Relaxed crystal structures

Ag2CdGeO4 (P4/nbm), relaxed in r2SCAN:
{"group": "P4/nbm", "origin": 2, "cell": {"a": 6.015, "c": 6.088}, "sites": [["Ag", "4e", 0, 0, 0], ["Cd", "2b", 0.25, 0.25, 0.5], ["Ge", "2d", 0.75, 0.25, 0.5], ["O", "8m", 0.0844, 0.9156, 0.3258]]}

Ag2CdGeO4 (Pc), relaxed in r2SCAN:
{"group": "Pn", "cell": {"a": 7.128, "b": 6.012, "c": 5.573, "beta": 91.69}, "sites": [["Ag", "2a", 0.75, 0.2998, 0], ["Ag", "2a", 0.4577, 0.7994, 0.9612], ["Cd", "2a", 0.2181, 0.3015, -0.0082], ["Ge", "2a", -0.0311, 0.8081, -0.0029], ["O", "2a", 0.9651, 0.8171, 0.3117], ["O", "2a", -0.0087, 0.0768, 0.8758], ["O", "2a", 0.1626, 0.6495, 0.9058], ["O", "2a", 0.7599, 0.6844, 0.8841]]}

Ag2CdGeO4 (C2/c), relaxed in r2SCAN:
{"group": "C2/c", "cell": {"a": 12.751, "b": 6.49, "c": 5.254, "beta": 102.61}, "sites": [["Ag", "8f", 0.7535, 0.8653, 0.7644], ["Cd", "4e", 0, 0.3827, 0.25], ["Ge", "4e", 0, 0.884, 0.25], ["O", "8f", 0.9205, 0.9063, 0.8914], ["O", "8f", 0.9123, 0.3258, 0.8334]]}

Ag2CdGeO4 (C2/m), relaxed in r2SCAN:
{"group": "I2/m", "cell": {"a": 5.719, "b": 3.036, "c": 13.254, "beta": 110.62}, "sites": [["Ag", "4i", 0.4699, 0, 0.2499], ["Cd", "2c", 0.5, 0.5, 0], ["Ge", "2a", 0, 0, 0], ["O", "4i", 0.3389, 0, 0.0823], ["O", "4i", 0.4342, 0, 0.5818]]}

Ag2CdGeO4 (I-4), relaxed in r2SCAN:
{"group": "I-4", "cell": {"a": 5.102, "c": 9.243}, "sites": [["Ag", "2b", 0, 0, 0.5], ["Ag", "2d", 0, 0.5, 0.75], ["Cd", "2c", 0, 0.5, 0.25], ["Ge", "2a", 0, 0, 0], ["O", "8g", 0.1861, 0.215, 0.108]]}

Ag2CdGeO4 (P2/c), relaxed in r2SCAN:
{"group": "P2/c", "cell": {"a": 6.482, "b": 6.519, "c": 5.25, "beta": 105.26}, "sites": [["Ag", "2f", 0.5, 0.8855, 0.75], ["Ag", "2f", 0.5, 0.3332, 0.75], ["Cd", "2e", 0, 0.3811, 0.25], ["Ge", "2e", 0, 0.8843, 0.25], ["O", "4g", 0.8406, 0.9061, 0.8832], ["O", "4g", 0.8273, 0.3275, 0.8215]]}

Ag2CdGeO4 (Pbcn), relaxed in r2SCAN:
{"group": "Pbcn", "cell": {"a": 12.442, "b": 6.489, "c": 5.253}, "sites": [["Ag", "8d", 0.7535, 0.8624, 0.9018], ["Cd", "4c", 0, 0.3823, 0.25], ["Ge", "4c", 0, 0.8838, 0.25], ["O", "8d", 0.9205, 0.9063, 0.9345], ["O", "8d", 0.9121, 0.3265, 0.8779]]}

Ag2CdGeO4 (P-1), relaxed in r2SCAN:
{"group": "P-1", "cell": {"a": 9.4, "b": 11.47, "c": 6.52, "alpha": 105.87, "beta": 89.74, "gamma": 72.23}, "sites": [["Ag", "2i", 0.207, 0.1165, 0.499], ["Ag", "2i", 0.5204, 0.1207, 0.4933], ["Ag", "2i", 0.886, 0.1215, 0.4999], ["Ag", "2i", 0.2832, 0.3754, 0.5025], ["Ag", "2i", 0.6478, 0.3692, 0.4984], ["Ag", "2i", 0.9595, 0.3554, 0.4969], ["Cd", "2i", 0.6993, 0.1308, -0.0086], ["Cd", "2i", 0.1266, 0.3782, 0.0144], ["Cd", "2i", 0.45, 0.3809, 0.0052], ["Ge", "2i", 0.0439, 0.1187, -0.002], ["Ge", "2i", 0.3705, 0.1187, -0.0036], ["Ge", "2i", 0.7993, 0.3662, -0.0006], ["O", "2i", 0.2165, 0.0818, 0.1602], ["O", "2i", 0.5403, 0.0607, 0.1569], ["O", "2i", 0.9188, 0.0588, 0.1614], ["O", "2i", 0.3175, 0.2854, 0.1744], ["O", "2i", 0.6642, 0.3301, 0.1687], ["O", "2i", 0.9687, 0.2938, 0.1592], ["O", "2i", 0.0697, 0.5939, 0.1702], ["O", "2i", 0.3572, 0.5971, 0.1738], ["O", "2i", 0.749, 0.5359, 0.1717], ["O", "2i", 0.1165, 0.8199, 0.1629], ["O", "2i", 0.5145, 0.8319, 0.1764], ["O", "2i", 0.8028, 0.8562, 0.1653]]}
